Relaxed point defects in La4O4SeS2 (Amm2)

Each is one defect in a periodic cell, named by the atoms that it adds and removes. Nearby atoms may have rearranged, and its site needn't be the most stable one. Unless it was free, the lattice is the bulk crystal's, which may come from another functional.

O in place of one Se atom (La20O21S10Se4, charge +2), loosely relaxed in r2SCAN:
55
Lattice="-8.5313 -2.0338 6.513 -8.5313 -2.0338 -6.513 8.5313 -8.1352 0" pbc="T T T"
La -4.275 -6.054 -6.436
O -4.267 -8.089 -5.129
O -4.276 -4.045 -5.107
La -2.132 -8.067 -4.127
La -6.485 -4.065 -4.113
Se -8.563 -6.142 -2.472
Se 0.03 -6.192 -2.448
O -8.556 -4.287 -2.443
S -4.85 -10.106 -2.116
S -3.714 -1.984 -2.11
S -5.346 -6.089 -1.971
S -3.203 -6.06 -1.966
S -2.718 -10.133 -1.819
S -5.845 -2.001 -1.808
La -8.533 -12.162 0.004
La 0.008 -8.033 0.046
La -8.543 -4.079 0.016
La -0.012 -4.031 -0.032
La -8.537 -8.137 0.093
La -4.244 -8.083 0.102
La 4.252 -8.113 0.12
La -12.783 -4.044 0.125
La -4.314 -4.041 0.114
O -0.002 -10.127 1.084
O -10.655 -8.101 1.127
O -6.412 -8.111 1.109
O -2.096 -8.075 1.146
O 2.106 -8.076 1.13
O -10.649 -4.055 1.13
O -2.119 -4.033 1.071
O 2.093 -4.034 1.086
O 6.435 -8.123 1.174
O -8.543 -6.082 1.193
O -0.006 -6.058 1.169
O -6.447 -4.055 1.168
O -14.969 -4.028 1.172
O 0.001 -1.993 1.158
O -8.54 -10.177 1.27
O -4.246 -10.116 1.385
O -4.285 -6.069 1.43
O -4.29 -2.014 1.397
La -6.392 -10.098 2.388
La -2.054 -10.137 2.383
La -10.624 -6.063 2.43
La -6.49 -6.069 2.443
La -2.103 -6.06 2.389
La 2.102 -6.053 2.375
La -6.477 -2.002 2.393
La -2.06 -2.043 2.398
Se 0.208 -7.948 4.101
Se -8.748 -4.009 4.077
S -5.228 -8.127 4.516
S -3.306 -4.044 4.51
S -3.081 -8.103 4.566
S -5.449 -4.005 4.574

O in place of one Se atom (La20O21S10Se4, charge -2), loosely relaxed in r2SCAN:
55
Lattice="-8.5313 -2.0338 6.513 -8.5313 -2.0338 -6.513 8.5313 -8.1352 0" pbc="T T T"
La -4.274 -6.062 -6.406
O -4.257 -8.113 -5.129
O -4.27 -4.033 -5.049
La -2.119 -8.107 -4.135
La -6.485 -4.028 -4.046
La -10.515 -4.042 -3.906
Se -8.343 -6.269 -2.501
Se 0.014 -6.142 -2.487
O -9.375 -3.135 -2.215
S -3.346 -10.175 -1.979
S -5.251 -6.077 -2.009
S -3.096 -6.085 -1.969
S -5.49 -10.105 -1.933
S -11.509 -6.144 -1.856
S -2.821 -2.046 -1.797
S -6.451 -1.836 -1.725
La -8.545 -3.953 -0.269
La 0.094 -8.181 -0.045
La 4.267 -8.243 0.021
La -8.536 -8.118 0.017
La -0.044 -4.021 -0.005
La -0.066 -0.023 -0.004
La -4.239 -8.115 0.111
La -12.799 -4.062 0.122
La -4.207 -3.962 0.057
O -2.08 -8.16 1.088
O -10.645 -8.126 1.138
O -6.42 -8.121 1.082
O 2.128 -8.113 1.133
O -8.545 -6.071 1.108
O 0.033 -6.122 1.082
O -6.349 -4.062 1.054
O -10.654 -4.036 1.119
O 2.099 -4.019 1.093
O -8.538 -10.202 1.221
O -0.009 -10.168 1.151
O 6.423 -8.094 1.168
O -14.978 -4.064 1.157
O -2.077 -4.108 1.152
O 0.029 -2.003 1.222
O -4.262 -10.159 1.44
O -4.218 -6.097 1.377
O -4.281 -2.012 1.412
La -6.449 -6.034 2.315
La -6.441 -10.15 2.425
La -2.02 -10.199 2.43
La -2.016 -6.115 2.381
La 2.067 -6.094 2.37
La -10.538 -6.014 2.417
La -6.456 -2.062 2.356
Se -0.068 -8.168 4.063
Se -8.099 -4.08 4.087
S -5.348 -8.088 4.534
S -3.198 -8.115 4.533
S -5.191 -4.055 4.467

O in place of one Se atom (La20O21S10Se4, charge +1, atomic moments summing to 0.7 μB), loosely relaxed in r2SCAN:
55
Lattice="-8.5313 -2.0338 6.513 -8.5313 -2.0338 -6.513 8.5313 -8.1352 0" pbc="T T T"
La -4.304 -6.052 -6.39
O -4.265 -8.1 -5.08
O -4.271 -4.039 -5.087
La -2.116 -8.056 -4.121
La -6.574 -4.063 -4.042
Se -8.566 -6.228 -2.473
Se 0.021 -6.204 -2.469
O -8.537 -3.664 -2.49
S -5.116 -10.133 -2.034
S -5.331 -6.07 -1.957
S -3.19 -6.048 -1.961
S -3.438 -1.978 -2.05
S -2.974 -10.142 -1.875
S -5.578 -1.99 -1.871
La -8.538 -4.07 -0.088
La -8.54 -12.175 -0.002
La -8.546 -8.155 0.048
La 0.014 -8.046 0.026
La -0.012 -4.046 -0.02
La -4.247 -8.091 0.105
La -12.824 -4.065 0.143
La -4.269 -4.023 0.144
La 4.286 -8.129 0.155
O -0.002 -10.136 1.047
O -10.658 -8.112 1.12
O -6.418 -8.118 1.1
O -2.09 -8.099 1.115
O 2.106 -8.097 1.11
O -8.541 -6.097 1.136
O -6.435 -4.058 1.125
O -2.093 -4.053 1.124
O 2.071 -4.058 1.127
O -10.657 -4.048 1.092
O -0.006 -2.013 1.121
O 6.461 -8.108 1.203
O -0.005 -6.09 1.161
O -15.004 -4.027 1.199
O -8.538 -10.178 1.251
O -4.26 -10.129 1.418
O -4.277 -6.077 1.435
O -4.29 -2.009 1.435
La -2.036 -10.154 2.368
La -6.407 -10.087 2.392
La -10.607 -6.056 2.389
La -6.502 -6.066 2.396
La -2.083 -6.088 2.411
La 2.071 -6.082 2.415
La -6.488 -2.021 2.378
La -1.977 -2.031 2.473
Se -8.666 -4.049 4.041
Se 0.124 -8.105 4.058
S -5.264 -8.116 4.543
S -3.292 -4.048 4.528
S -3.119 -8.118 4.581
S -5.432 -4.028 4.56

O in place of one Se atom (La20O21S10Se4, charge -1, atomic moments summing to 0.7 μB), loosely relaxed in r2SCAN:
55
Lattice="-8.5313 -2.0338 6.513 -8.5313 -2.0338 -6.513 8.5313 -8.1352 0" pbc="T T T"
La -0.02 -10.165 -6.488
La -4.285 -6.085 -6.394
O -4.257 -8.116 -5.096
O -4.276 -4.043 -5.063
La -2.101 -8.098 -4.131
La -6.485 -4.032 -4.027
La -10.468 -4.018 -3.909
Se -8.47 -6.291 -2.501
Se -0.011 -6.157 -2.488
O -9.219 -3.082 -2.263
S -3.292 -10.159 -1.963
S -5.308 -6.078 -1.979
S -3.16 -6.064 -1.99
S -5.436 -10.114 -1.934
S -11.7 -6.124 -1.942
S -2.824 -2.011 -1.896
S -6.14 -1.915 -1.71
La -8.517 -3.976 -0.279
La 0.097 -8.153 -0.041
La -8.512 -8.148 0.002
La -0.019 -4.047 0.029
La 4.278 -8.196 0.09
La -4.237 -8.096 0.105
La -12.799 -4.048 0.129
La -4.236 -3.975 0.098
O 0.016 -10.162 1.104
O -10.636 -8.137 1.098
O -6.407 -8.131 1.099
O -2.064 -8.144 1.057
O 2.129 -8.11 1.143
O -8.53 -6.094 1.088
O 0.039 -6.137 1.096
O -6.368 -4.064 1.115
O -2.073 -4.096 1.125
O -10.634 -4.042 1.068
O 2.105 -4.038 1.133
O -8.512 -10.197 1.244
O 6.452 -8.092 1.164
O -14.962 -4.054 1.189
O 0.053 -2.003 1.202
O -4.253 -10.145 1.435
O -4.24 -6.088 1.4
O -4.276 -2.006 1.436
La -6.474 -6.062 2.327
La -2.007 -10.175 2.373
La -6.412 -10.142 2.441
La -2.024 -6.113 2.37
La 2.055 -6.097 2.406
La -10.542 -6.043 2.355
La -6.466 -2.041 2.365
Se -0.042 -8.193 4.051
Se -8.418 -4.093 4.059
S -5.348 -8.093 4.548
S -3.199 -8.126 4.531
S -5.332 -4.048 4.548

O in place of one S atom (La20O21S9Se5, charge -2), loosely relaxed in r2SCAN:
55
Lattice="-8.5313 -2.0338 6.513 -8.5313 -2.0338 -6.513 8.5313 -8.1352 0" pbc="T T T"
La -4.278 -6.08 -6.36
O -4.281 -8.142 -5.092
O -4.237 -4.058 -5.086
La -2.062 -8.136 -4.069
La 2.074 -8.367 -3.998
La -6.444 -3.863 -3.986
O -5.807 -2.036 -2.911
Se -8.37 -6.111 -2.42
Se 0.038 -6.097 -2.435
Se -0.304 -10.184 -2.334
S -5.48 -10.151 -1.952
S -3.299 -10.166 -1.995
S -5.249 -6.08 -1.987
S 3.186 -6.135 -1.968
S -11.481 -6.103 -1.866
S -3.09 -6.113 -1.91
S -2.77 -2.021 -1.632
La -0.118 -0.039 -0.058
La -0.057 -8.144 0.035
La -8.559 -4.089 0.034
La -0.032 -4.009 0.022
La -8.528 -8.17 0.065
La -4.285 -8.166 0.143
La 4.289 -8.18 0.086
La -12.816 -4.077 0.108
La -4.206 -4.022 0.088
O -15.032 -4.097 0.876
O -6.405 -4.051 1.018
O 2.086 -8.152 1.062
O -6.426 -8.11 1.083
O 2.086 -4.093 1.058
O -8.582 -10.221 1.17
O -2.125 -8.161 1.173
O -10.646 -8.118 1.187
O 6.353 -8.12 1.184
O -8.552 -6.104 1.21
O -0.033 -6.089 1.166
O -10.64 -4.075 1.187
O -2.127 -4.083 1.207
O -8.56 -2.052 1.206
O -0.058 -2.005 1.209
O -4.249 -10.195 1.42
O -4.239 -6.095 1.415
O -4.29 -2.033 1.441
La -6.44 -6.122 2.386
La -2.053 -6.101 2.449
La 2.045 -6.07 2.375
La -6.476 -2.036 2.403
La -2.089 -10.227 2.493
La -10.594 -6.067 2.498
La -2.058 -2.028 2.455
Se -0.066 -8.13 4.032
Se -8.111 -4.09 4.046
S -5.142 -4.08 4.457
S -3.192 -8.126 4.565

O in place of one S atom (La20O21S9Se5, charge -1, atomic moments summing to 0.7 μB), loosely relaxed in r2SCAN:
55
Lattice="-8.5313 -2.0338 6.513 -8.5313 -2.0338 -6.513 8.5313 -8.1352 0" pbc="T T T"
La -4.284 -6.092 -6.355
O -4.277 -8.161 -5.088
O -4.236 -4.064 -5.09
La -2.046 -8.135 -4.068
La 2.117 -8.367 -3.949
La -6.418 -3.852 -3.949
O -5.66 -2.04 -2.82
Se -0.238 -10.167 -2.362
Se -8.506 -6.124 -2.426
Se 0.002 -6.089 -2.426
S -5.452 -10.16 -1.951
S -3.28 -10.165 -1.995
S -11.663 -6.115 -1.954
S -5.324 -6.081 -1.959
S 3.175 -6.127 -1.954
S -3.17 -6.105 -1.945
S -2.637 -2.026 -1.768
La -0.038 -8.126 0.023
La 8.475 -8.139 0.001
La -8.541 -4.094 0.016
La -8.501 -8.183 0.064
La -4.29 -8.164 0.138
La 4.293 -8.138 0.103
La -12.802 -4.075 0.111
La -4.222 -4.06 0.106
La 0.011 -4.026 0.066
O -14.995 -4.081 0.957
O -10.637 -8.138 1.146
O -6.41 -8.12 1.12
O -2.118 -8.144 1.134
O 2.104 -8.149 1.069
O -10.62 -4.079 1.141
O -6.408 -4.058 1.071
O 2.108 -4.092 1.116
O -8.548 -10.208 1.207
O 6.375 -8.118 1.156
O -8.531 -6.114 1.196
O -0.014 -6.095 1.182
O -2.122 -4.081 1.166
O -8.534 -2.043 1.18
O -0.034 -2 1.213
O -4.239 -10.19 1.417
O -4.252 -6.08 1.418
O -4.286 -2.032 1.389
La -2.07 -10.195 2.431
La -10.59 -6.101 2.439
La -6.459 -6.144 2.391
La -2.046 -6.109 2.44
La 2.043 -6.08 2.398
La -6.477 -2.017 2.388
La -2.045 -2.023 2.44
Se -0.056 -8.143 4.048
Se -8.372 -4.078 4.066
S -3.204 -8.137 4.55
S -5.302 -4.082 4.517

Se in place of one La atom (La19O20S10Se6, charge +1), loosely relaxed in r2SCAN:
55
Lattice="-8.5313 -2.0338 6.513 -8.5313 -2.0338 -6.513 8.5313 -8.1352 0" pbc="T T T"
La -4.266 -6.105 -6.388
Se -8.532 -2.033 -6.016
O -0.004 -8.402 -5.369
O -8.529 -3.799 -5.368
O -4.223 -8.175 -5.076
O -4.309 -4.032 -5.077
La -2.079 -8.107 -4.028
La -6.454 -4.099 -4.029
Se -8.512 -6.082 -2.504
Se -0.017 -6.12 -2.506
Se -0.003 -10.167 -2.423
S -5.358 -10.153 -1.972
S -3.207 -10.172 -1.968
S -5.34 -6.112 -1.951
S -3.191 -6.093 -1.953
S -3.172 -2.053 -1.969
S -5.323 -2.036 -1.966
S -11.712 -6.113 -1.942
S 3.181 -6.092 -1.946
La -8.534 -8.192 -0.06
La 0.001 -4.012 -0.059
La -0.006 -8.144 -0.01
La -8.526 -4.062 -0.008
La -4.281 -8.157 0.144
La 4.296 -8.14 0.103
La -12.83 -4.065 0.104
La -4.251 -4.051 0.146
O -10.606 -8.189 1.11
O -6.48 -8.205 1.12
O -2.119 -8.156 1.113
O 2.131 -8.138 1.068
O 6.706 -8.137 1.093
O -8.531 -6.149 1.069
O -0.001 -6.054 1.068
O -15.24 -4.07 1.092
O -10.664 -4.066 1.065
O -6.412 -4.047 1.109
O -2.053 -4 1.116
O 2.074 -4.015 1.107
O -8.532 -2.033 1.169
O -4.265 -6.104 1.413
O -4.322 -10.232 1.462
O -4.21 -1.973 1.461
La -2.018 -10.185 2.45
La -10.547 -6.084 2.383
La -6.506 -6.089 2.389
La -2.025 -6.109 2.393
La 2.015 -6.116 2.384
La -6.514 -2.024 2.449
La -6.465 -10.15 2.493
La -2.067 -2.059 2.496
Se -0.004 -8.06 3.972
Se -8.53 -4.144 3.978
S -3.201 -8.12 4.543
S -5.33 -4.088 4.547

Se in place of one La atom (La19O20S10Se6, charge +3), loosely relaxed in r2SCAN:
55
Lattice="-8.5313 -2.0338 6.513 -8.5313 -2.0338 -6.513 8.5313 -8.1352 0" pbc="T T T"
La -4.279 -6.159 -6.463
Se -8.641 -2.067 -5.554
O -4.215 -8.201 -5.113
O -4.275 -4.143 -5.135
La -6.418 -4.144 -4.107
La -2.113 -8.064 -4.021
Se -8.486 -2.092 -2.582
Se -8.633 -6.249 -2.466
Se -0.056 -5.999 -2.472
S -5.268 -10.203 -2.037
S -3.141 -10.228 -2.023
S 3.134 -6.153 -1.969
S -5.422 -6.148 -1.97
S -3.275 -6.093 -2.001
S -5.187 -2.106 -2.027
S -3.057 -2.064 -1.941
La -8.544 -8.152 0.03
La -4.276 -8.185 0.029
La 0.02 -8.172 -0.039
La 4.324 -8.168 0.048
La -0.005 -4.157 0.031
La -8.532 -4.119 -0.016
La -12.853 -4.117 0.066
La -4.268 -4.114 0.08
O -2.098 -8.175 1.036
O 2.153 -8.171 1.036
O -10.649 -8.166 1.101
O -6.441 -8.189 1.089
O -10.64 -4.112 1.11
O -6.427 -4.103 1.137
O -2.106 -4.136 1.098
O 2.095 -4.13 1.093
O -0.056 -2.028 1.119
O -8.586 -10.266 1.175
O 6.592 -8.172 1.159
O 0.015 -6.159 1.153
O -8.531 -6.102 1.208
O -14.873 -4.114 1.25
O -8.516 -2.089 1.171
O -4.276 -10.193 1.359
O -4.281 -6.164 1.365
O -4.201 -2.046 1.388
La -2.122 -10.181 2.315
La -6.393 -2.036 2.335
La -6.405 -10.197 2.414
La -10.664 -6.152 2.354
La -6.417 -6.187 2.357
La -2.112 -6.167 2.36
La 2.114 -6.145 2.368
La -2.107 -2.198 2.478
Se -0.002 -8.146 4.036
S -3.264 -8.177 4.482
S -3.358 -4.183 4.461
S -5.501 -4.114 4.563
Se -8.545 -2.219 4.807

Se in place of one La atom (La19O20S10Se6, charge -1), loosely relaxed in r2SCAN:
55
Lattice="-8.5313 -2.0338 6.513 -8.5313 -2.0338 -6.513 8.5313 -8.1352 0" pbc="T T T"
La -4.261 -6.104 -6.411
O -4.293 -8.093 -5.109
O -4.234 -4.12 -5.105
La -1.997 -8.196 -4.138
La -6.538 -4.015 -4.135
Se -0.004 -10.163 -2.385
Se -8.525 -6.195 -2.403
Se -0.011 -6.009 -2.419
S -5.263 -10.148 -1.979
S -11.677 -6.1 -1.972
S -5.341 -6.095 -1.96
S -3.191 -6.111 -1.962
S 3.136 -6.108 -1.973
S -3.275 -2.063 -1.981
S -3.121 -10.161 -1.902
S -5.416 -2.052 -1.899
La 0.02 -8.127 0.032
La -8.548 -4.079 0.031
La -8.527 -8.155 0.065
La -4.252 -8.137 0.114
La 4.3 -8.14 0.128
La -12.829 -4.072 0.136
La -4.284 -4.071 0.114
La -0.002 -4.039 0.076
O -10.638 -8.118 1.109
O -6.407 -8.107 1.117
O -2.083 -8.117 1.136
O -10.64 -4.071 1.148
O -6.448 -4.089 1.141
O -2.13 -4.099 1.108
O 2.116 -4.085 1.102
O -8.526 -10.082 1.221
O 2.114 -8.134 1.154
O 0.015 -6.121 1.247
O -0.008 -2.128 1.239
O -8.529 -2.034 1.205
O 6.179 -8.144 1.35
O -8.542 -6.08 1.252
O -4.229 -10.116 1.415
O -4.266 -6.104 1.444
O -14.706 -4.071 1.352
O -4.301 -2.09 1.417
La -6.533 -10.237 2.382
La -2.113 -10.167 2.402
La -10.653 -6.141 2.415
La -6.449 -6.14 2.415
La -2.078 -6.06 2.41
La 2.124 -6.054 2.41
La -6.416 -2.044 2.404
La -1.994 -1.98 2.391
Se 0.009 -8.255 4.061
Se -8.545 -3.923 4.094
S -3.255 -8.119 4.509
S -5.289 -4.086 4.522
Se -0.018 -10.146 5.543

Se in place of one La atom (La19O20S10Se6, charge -3), loosely relaxed in r2SCAN:
55
Lattice="-8.5313 -2.0338 6.513 -8.5313 -2.0338 -6.513 8.5313 -8.1352 0" pbc="T T T"
La -4.29 -6.128 -6.411
O -4.327 -8.093 -5.091
O -4.246 -4.128 -5.112
O -8.58 -4.246 -4.997
La -1.995 -8.206 -4.125
La -6.549 -4.013 -4.077
Se -0.009 -6.084 -2.409
Se -0.017 -10.15 -2.326
Se -8.467 -6.091 -2.344
S -5.319 -10.114 -1.953
S -5.33 -6.083 -1.952
S 3.156 -6.129 -1.965
S -3.279 -2.07 -1.968
S -3.169 -10.152 -1.876
S -11.573 -6.16 -1.95
S -3.174 -6.108 -1.949
S -5.421 -2.025 -1.867
La -8.546 -8.251 0.003
La -0.028 -3.869 0.005
La -4.241 -8.143 0.139
La 0.014 -8.087 0.052
La -8.562 -4.088 0.076
La 4.268 -8.144 0.195
La -12.848 -4.07 0.156
La -4.302 -4.042 0.163
O -10.665 -8.169 1.082
O -6.408 -8.144 1.078
O -2.084 -8.113 1.121
O -0.009 -5.974 1.083
O -10.677 -4.072 1.137
O -6.455 -4.102 1.137
O -2.152 -4.028 1.094
O 2.089 -4.022 1.066
O -0.024 -10.155 1.231
O 2.085 -8.115 1.155
O -8.562 -6.15 1.193
O -8.53 -10.074 1.301
O 6.161 -8.16 1.385
O -4.263 -6.105 1.433
O -14.713 -4.055 1.395
O -4.199 -10.109 1.465
O -4.372 -2.074 1.487
La -6.551 -10.213 2.413
La -10.668 -6.198 2.371
La -6.455 -6.182 2.38
La -2.012 -6.038 2.388
La 2.011 -6.024 2.397
La -2.055 -10.146 2.473
La -6.538 -2.017 2.521
La -2.046 -1.993 2.481
Se -8.588 -4.348 3.734
Se -0.028 -7.841 3.891
S -3.219 -8.129 4.531
S -5.191 -4.085 4.528
Se -8.113 -2.742 5.352

Se in place of one La atom (La19O20S10Se6, charge -5), loosely relaxed in r2SCAN:
55
Lattice="-8.5313 -2.0338 6.513 -8.5313 -2.0338 -6.513 8.5313 -8.1352 0" pbc="T T T"
O -4.359 -4.046 -5.204
O -4.237 -8.127 -5.129
La -6.494 -4.059 -4.196
La -2.089 -8.162 -4.115
Se -8.654 -6.108 -2.48
Se -8.36 -2.092 -2.499
Se -0.439 -6.205 -2.435
S -3.231 -2.088 -2.058
S -4.812 -9.663 -2.012
S -3.371 -6.073 -2.035
S 2.852 -6.033 -1.968
S -5.403 -2.027 -2.04
S -5.552 -6.021 -1.947
S -2.729 -10.019 -1.821
La -8.649 -8.194 -0.071
La 0.073 -8.197 0.045
La 4.27 -8.109 -0.011
La -0.012 -4.153 -0.039
La 4.261 -4.204 -0.023
La -8.558 -4.059 0.02
La -12.89 -3.979 0.024
La -4.253 -8.036 0.22
La -4.368 -4.011 0.167
O 2.156 -7.892 0.844
O -6.505 -4.335 0.934
O -0.264 -10.189 1.038
O 0.007 -2.033 1.047
O -10.712 -8.147 1.097
O -6.49 -8.13 1.092
O -8.666 -6.175 1.114
O -10.751 -4.086 1.089
O -2.083 -4.125 1.096
O 2.098 -4.081 1.066
O -14.979 -4.008 1.107
O -8.536 -10.159 1.169
O 6.46 -8.129 1.151
O -0.033 -6.124 1.204
O -4.011 -2.008 1.163
O -2.128 -8.087 1.27
O -4.295 -10.132 1.452
O -4.271 -6.064 1.524
La 2.127 -6.139 2.334
La -2.065 -2.02 2.318
La -2.044 -10.19 2.425
La -10.716 -6.128 2.359
La -6.609 -6.112 2.393
La -6.52 -10.101 2.461
La -2.041 -6.103 2.477
Se 0.659 -8.146 4.022
Se -8.831 -4.335 4.055
Se -6.331 -2.143 4.112
S -5.317 -4.29 4.496
S -3.181 -4.105 4.504
S -2.35 -8.132 5.003
La -0.017 -10.11 6.377

Se in place of one La atom (La19O20S10Se6, charge +2, atomic moments summing to 0.7 μB), loosely relaxed in r2SCAN:
55
Lattice="-8.5313 -2.0338 6.513 -8.5313 -2.0338 -6.513 8.5313 -8.1352 0" pbc="T T T"
La -4.286 -6.153 -6.447
Se -0.117 -10.184 -5.561
O -0.058 -8.189 -5.27
O -4.219 -8.189 -5.105
O -4.285 -4.137 -5.129
La -6.444 -4.115 -4.092
La -2.112 -8.078 -4.006
Se -8.624 -6.264 -2.467
Se -0.057 -5.966 -2.467
Se -8.454 -2.077 -2.405
S -5.265 -10.203 -2.043
S -3.132 -10.221 -1.985
S -5.424 -6.148 -1.973
S -3.277 -6.091 -2.002
S 3.15 -6.142 -1.973
S -5.188 -2.104 -2.011
S -3.049 -2.055 -1.955
La -8.551 -8.186 0.026
La -4.291 -8.186 0.037
La 0.02 -8.162 -0.043
La -8.531 -4.116 -0.02
La -0.01 -4.123 0.038
La 4.345 -8.164 0.052
La -12.869 -4.109 0.075
La -4.261 -4.106 0.085
O -2.115 -8.154 1.017
O 2.166 -8.148 1.013
O -10.657 -8.171 1.106
O -6.451 -8.193 1.095
O -10.647 -4.116 1.096
O -6.426 -4.109 1.126
O -2.109 -4.13 1.115
O 2.092 -4.116 1.106
O -8.521 -2.068 1.111
O 6.55 -8.158 1.197
O -8.536 -6.129 1.201
O 0.011 -6.127 1.153
O -0.058 -2.046 1.166
O -14.878 -4.107 1.253
O -4.303 -10.19 1.359
O -4.284 -6.159 1.368
O -4.178 -2.046 1.379
La -2.108 -10.175 2.292
La -6.428 -6.185 2.347
La -10.664 -6.147 2.344
La -6.405 -2.024 2.303
La -6.425 -10.211 2.437
La -2.101 -6.176 2.36
La 2.101 -6.152 2.362
La -2.093 -2.166 2.488
Se 0.009 -8.249 4.029
S -3.246 -8.178 4.489
S -3.328 -4.183 4.473
S -5.471 -4.098 4.544
Se -8.514 -2.436 4.52

Se in place of one La atom (La19O20S10Se6, charge -2, atomic moments summing to 0.6 μB), loosely relaxed in r2SCAN:
55
Lattice="-8.5313 -2.0338 6.513 -8.5313 -2.0338 -6.513 8.5313 -8.1352 0" pbc="T T T"
La -4.266 -6.103 -6.401
O -4.298 -8.094 -5.102
O -4.233 -4.112 -5.101
La -1.992 -8.198 -4.115
La -6.539 -4.007 -4.116
Se -8.524 -6.136 -2.395
Se -0.012 -6.067 -2.399
Se -8.532 -2.035 -2.35
S -5.26 -10.125 -1.966
S -11.674 -6.097 -1.964
S 3.141 -6.109 -1.963
S -3.272 -2.081 -1.966
S -3.119 -10.16 -1.883
S -5.343 -6.097 -1.943
S -3.19 -6.108 -1.945
S -5.412 -2.046 -1.883
La 0.017 -8.122 0.044
La -8.547 -4.08 0.045
La -8.527 -8.184 0.052
La -4.249 -8.146 0.138
La 4.295 -8.141 0.149
La -12.827 -4.066 0.149
La -4.285 -4.059 0.139
La -0.004 -4.021 0.053
O -10.648 -8.135 1.11
O -6.398 -8.121 1.121
O -2.083 -8.121 1.143
O -6.449 -4.083 1.146
O -2.135 -4.084 1.119
O 2.118 -4.071 1.11
O 2.109 -8.136 1.152
O -8.538 -6.115 1.193
O 0.006 -6.087 1.195
O -10.64 -4.068 1.151
O 0 -10.167 1.251
O -8.525 -10.044 1.305
O -0.007 -2.16 1.306
O -4.21 -10.123 1.448
O 6.181 -8.141 1.352
O -4.267 -6.103 1.446
O -14.712 -4.065 1.352
O -4.323 -2.083 1.448
La -6.536 -10.233 2.408
La -10.632 -6.15 2.412
La -6.465 -6.145 2.421
La -2.068 -6.058 2.42
La 2.102 -6.053 2.413
La -1.996 -1.973 2.407
La -2.074 -10.17 2.458
La -6.458 -2.034 2.459
Se 0.016 -7.886 3.986
Se -8.55 -4.319 3.989
S -3.249 -8.101 4.522
S -5.285 -4.104 4.525
Se -8.532 -2.033 5.032

Se in place of one O atom (La20O19S10Se6, charge +2), relaxed in r2SCAN:
55
Lattice="-8.5313 -2.0338 6.513 -8.5313 -2.0338 -6.513 8.5313 -8.1352 0" pbc="T T T"
La -4.239 -6.096 -6.407
La -8.486 -2.034 -6.447
O 0.02 -8.175 -5.192
O -8.499 -4.034 -5.242
O -4.299 -8.137 -5.146
O -4.194 -4.065 -5.103
La -2.132 -8.13 -4.08
La -6.369 -4.089 -4.064
Se -8.459 -6.118 -2.392
Se -0.082 -6.07 -2.403
S -4.16 -10.218 -2.267
S -4.688 -2.003 -2.146
S -3.183 -6.113 -1.951
S -11.545 -6.102 -1.903
S -5.338 -6.128 -1.938
S 2.889 -6.106 -1.882
S -6.822 -10.164 -1.814
Se -1.498 -10.175 -1.778
S -2.552 -2.056 -1.779
Se -7.504 -2.024 -1.844
La -0.008 -7.935 -0.022
La -8.508 -4.248 0.004
La 0.035 -4.001 0.031
La -8.486 -8.185 0.075
La -4.231 -8.14 0.101
La 4.277 -8.146 0.133
La -12.763 -4.075 0.113
La -4.241 -4.08 0.078
O -2.078 -4.076 1.137
O -6.437 -3.985 1.135
O 2.136 -4.042 1.146
O -10.624 -8.155 1.153
O -2.02 -8.218 1.191
O 2.02 -8.249 1.233
O -6.36 -8.125 1.172
O 6.416 -8.124 1.179
O -8.501 -6.136 1.226
O 0.035 -6.052 1.221
O -14.886 -4.085 1.185
O -10.57 -3.999 1.222
O -4.26 -10.155 1.373
O -4.234 -6.095 1.402
O -4.201 -2.074 1.374
La -6.431 -10.145 2.444
La -6.414 -6.087 2.446
La -2.073 -6.052 2.434
La -2.056 -2.048 2.432
La -10.574 -6.124 2.466
La 2.118 -6.088 2.451
La -2.303 -10.219 2.571
La -6.141 -2.017 2.602
Se -8.245 -3.908 3.994
Se -0.561 -8.16 4.261
S -3.487 -8.152 4.508
S -5.173 -4.085 4.55

Se in place of one O atom (La20O19S10Se6, charge +4), loosely relaxed in r2SCAN:
55
Lattice="-8.5313 -2.0338 6.513 -8.5313 -2.0338 -6.513 8.5313 -8.1352 0" pbc="T T T"
La -4.276 -6.09 -6.43
O -4.263 -8.135 -5.19
La -6.387 -3.998 -4.155
La -2.073 -8.141 -4.108
La -10.334 -4.001 -4.045
Se -8.397 -6.096 -2.505
Se -0.101 -6.054 -2.479
Se -8.431 -2.048 -2.476
S -5.288 -10.201 -2.061
S -3.329 -6.099 -2.106
S -3.146 -10.198 -2.022
S -5.483 -6.113 -1.965
S -5.172 -2.023 -1.995
S -3.029 -2.027 -1.824
S -10.489 -6.063 -1.665
La -0.008 -8.117 -0.084
La 4.298 -7.941 -0.083
La -8.5 -12.149 -0.009
La -8.568 -8.16 -0.012
La -4.297 -8.164 0.008
La -4.26 -4.219 -0.001
La 0.041 -4.089 0.009
La -8.554 -4.012 0.008
La -12.772 -3.983 0.098
O -2.11 -8.095 1.019
O 2.226 -8.255 1.059
O -10.669 -8.153 1.106
O 6.332 -8.242 1.112
O -6.452 -8.127 1.082
O -8.51 -6.066 1.121
O 0.019 -6.11 1.132
O -14.931 -4.001 1.107
O -6.345 -3.921 1.143
O -8.573 -10.178 1.156
O -0.047 -10.12 1.165
O 2.125 -4.086 1.165
O -10.638 -4.008 1.182
O -2.164 -3.977 1.162
O 0.059 -2.009 1.151
O -12.786 -6.069 1.287
O -4.272 -6.13 1.265
O -4.278 -10.124 1.386
La -10.604 -6.128 2.342
La -6.467 -6.128 2.319
La -2.08 -6.13 2.324
La -6.49 -10.133 2.405
La -2.131 -10.073 2.377
La 2.1 -6.16 2.354
La -6.703 -1.95 2.467
Se -0.037 -8.117 4.025
Se -8.636 -4.055 4.009
Se -4.306 -3.967 3.961
S -3.276 -8.031 4.449
S -5.431 -8.038 4.503
S -6.552 -4.018 4.885
